Relaxed structures: F-43m GaN(110) on P212121 GeF2(011)

3 cells of GaN(110) on 1 of GeF2(011), with [001] along [100]; the film is strained by −1.0% and −1.9% in the plane and +1.1% along its normal. The learned potential PET-MAD placed the film on the substrate, for up to three pairs of terminations. DFT then relaxed up to 6 Å on each side of the interface, with the rest of the substrate held and the rest of the film rigid, and the same atoms of each slab alone.

The interface (40 F, 36 Ga, 20 Ge and 36 N atoms), relaxed in r2SCAN+rVV10:
132
Lattice="4.4102 0 0 0 9.4416 0 0 0 53.76" pbc="T T F"
Ge 1.313 5.535 6.84
F 0.352 3.98 6.877
F 1.909 8.499 7.048
F 0.213 1.136 7.373
Ge 3.218 2.316 7.738
F 4.376 6.393 7.764
Ge 1.007 8.966 8.497
F 2.07 5.08 8.649
F 2.417 0.841 8.911
F 4.08 2.845 9.33
F 2.612 7.481 9.625
Ge 3.391 5.87 9.869
Ge 1.103 2.68 10.979
F 0.314 1.006 11.255
F 1.893 5.616 11.418
F 0.178 7.766 11.769
F 4.232 3.471 12.042
Ge 3.283 9.053 12.08
F 2.027 2.182 13.118
Ge 1.078 6.041 13.079
F 2.383 7.328 13.39
F 4.098 0.055 13.736
F 2.517 4.692 13.866
Ge 3.332 3.003 14.157
Ge 1.127 9.347 15.29
F 0.312 7.657 15.581
F 1.893 2.853 15.711
F 0.178 5.021 16.056
F 4.232 0.726 16.329
Ge 3.283 6.309 16.367
Ge 1.078 3.296 17.367
F 2.027 8.879 17.405
F 2.383 4.584 17.678
F 4.098 6.752 18.023
F 2.517 1.948 18.154
Ge 3.332 0.259 18.444
Ge 1.127 6.602 19.577
F 0.312 4.913 19.868
F 1.893 0.109 19.998
F 0.178 2.277 20.343
F 4.232 7.424 20.616
Ge 3.283 3.565 20.654
Ge 1.078 0.552 21.654
F 2.027 6.135 21.692
F 2.413 1.786 21.968
F 4.164 4.098 22.313
F 2.286 8.569 22.769
Ge 3.118 6.899 22.961
Ge 1.111 4.197 23.845
F 0.386 1.736 24.13
F 1.647 6.158 24.143
F 4.074 4.493 24.878
Ge 3.587 1.19 25.356
F 0.202 9.234 25.891
F 0.271 2.337 26.733
Ge 1.219 3.896 27.211
Ge 1.28 7.322 27.256
F 2.798 5.924 27.773
F 2.635 8.601 27.801
F 2.528 2.667 27.917
N 0.45 4.042 29.074
N 0.523 7.228 29.11
N 0.453 0.893 29.224
Ga 3.842 2.414 29.271
Ga 3.873 5.651 29.278
Ga 3.845 8.821 29.286
Ga 1.572 4.039 30.727
Ga 1.549 0.905 30.753
N 2.666 2.488 30.801
N 2.68 5.626 30.762
Ga 1.586 7.217 30.763
N 2.676 8.766 30.808
N 0.478 4.061 32.347
N 0.482 0.911 32.406
Ga 3.77 2.476 32.389
Ga 3.768 5.626 32.389
N 0.475 7.197 32.361
Ga 3.777 8.787 32.398
Ga 1.569 0.913 33.988
N 2.68 2.491 33.988
Ga 1.559 4.056 33.971
N 2.676 5.631 33.98
Ga 1.562 7.206 33.977
N 2.679 8.775 33.99
N 0.475 0.913 35.584
Ga 3.769 2.487 35.584
N 0.475 4.06 35.584
Ga 3.769 5.634 35.584
N 0.475 7.208 35.584
Ga 3.769 8.781 35.584
Ga 1.564 0.913 37.191
N 2.68 2.487 37.19
Ga 1.564 4.06 37.191
N 2.68 5.634 37.19
Ga 1.564 7.207 37.191
N 2.68 8.781 37.19
N 0.475 0.913 38.797
Ga 3.769 2.487 38.797
N 0.475 4.06 38.797
Ga 3.769 5.634 38.797
N 0.475 7.208 38.797
Ga 3.769 8.781 38.797
Ga 1.564 0.913 40.404
N 2.68 2.487 40.404
Ga 1.564 4.06 40.404
N 2.68 5.634 40.404
Ga 1.564 7.207 40.404
N 2.68 8.781 40.404
N 0.475 0.913 42.01
Ga 3.769 2.487 42.01
N 0.475 4.06 42.01
Ga 3.769 5.634 42.01
N 0.475 7.208 42.01
Ga 3.769 8.781 42.01
Ga 1.573 0.913 43.593
N 2.689 2.486 43.619
Ga 1.573 4.06 43.593
N 2.689 5.634 43.619
Ga 1.573 7.208 43.593
N 2.689 8.781 43.619
N 0.468 0.912 45.215
N 0.468 4.06 45.215
N 0.468 7.207 45.215
Ga 3.781 2.486 45.256
Ga 3.781 5.634 45.256
Ga 3.781 8.781 45.256
Ga 1.776 0.911 46.617
Ga 1.776 4.059 46.617
Ga 1.776 7.206 46.617
N 2.684 2.485 46.85
N 2.684 5.632 46.85
N 2.684 8.779 46.85

The strained slab of F-43m GaN(110) alone (36 Ga and 36 N atoms), relaxed in r2SCAN+rVV10:
72
Lattice="4.4102 0 0 0 9.4416 0 0 0 30.72" pbc="T T F"
N 0.424 0.923 6.5
N 0.424 4.07 6.5
N 0.424 7.218 6.5
Ga 3.921 2.497 6.729
Ga 3.921 5.644 6.73
Ga 3.921 8.791 6.73
Ga 1.516 0.923 8.099
N 2.613 2.497 8.137
Ga 1.516 4.071 8.099
N 2.612 5.644 8.137
Ga 1.516 7.218 8.099
N 2.613 8.792 8.137
N 0.423 0.924 9.74
N 0.423 4.071 9.74
N 0.423 7.218 9.74
Ga 3.717 2.497 9.758
Ga 3.717 5.644 9.758
Ga 3.717 8.792 9.758
Ga 1.505 0.924 11.342
N 2.62 2.497 11.348
Ga 1.505 4.071 11.342
N 2.62 5.644 11.348
Ga 1.505 7.218 11.342
N 2.62 8.792 11.348
N 0.418 0.924 12.947
Ga 3.712 2.498 12.947
N 0.418 4.071 12.947
Ga 3.712 5.645 12.947
N 0.418 7.218 12.947
Ga 3.712 8.792 12.947
Ga 1.507 0.924 14.554
N 2.623 2.498 14.553
Ga 1.507 4.071 14.554
N 2.623 5.645 14.553
Ga 1.507 7.218 14.554
N 2.623 8.792 14.553
N 0.418 0.924 16.16
Ga 3.712 2.498 16.16
N 0.418 4.071 16.16
Ga 3.712 5.645 16.16
N 0.418 7.218 16.16
Ga 3.712 8.792 16.16
Ga 1.507 0.924 17.767
N 2.623 2.498 17.767
Ga 1.507 4.071 17.767
N 2.623 5.645 17.767
Ga 1.507 7.218 17.767
N 2.623 8.792 17.767
N 0.418 0.924 19.373
Ga 3.712 2.498 19.373
N 0.418 4.071 19.373
Ga 3.712 5.645 19.373
N 0.418 7.218 19.373
Ga 3.712 8.792 19.373
Ga 1.516 0.924 20.956
N 2.632 2.497 20.982
Ga 1.516 4.071 20.956
N 2.632 5.644 20.982
Ga 1.516 7.218 20.956
N 2.632 8.792 20.982
N 0.41 0.923 22.578
Ga 3.724 2.497 22.619
N 0.41 4.071 22.578
Ga 3.724 5.644 22.619
N 0.41 7.218 22.578
Ga 3.724 8.792 22.619
Ga 1.719 0.922 23.98
Ga 1.719 4.069 23.98
Ga 1.719 7.217 23.98
N 2.627 2.496 24.213
N 2.627 5.643 24.213
N 2.627 8.79 24.213
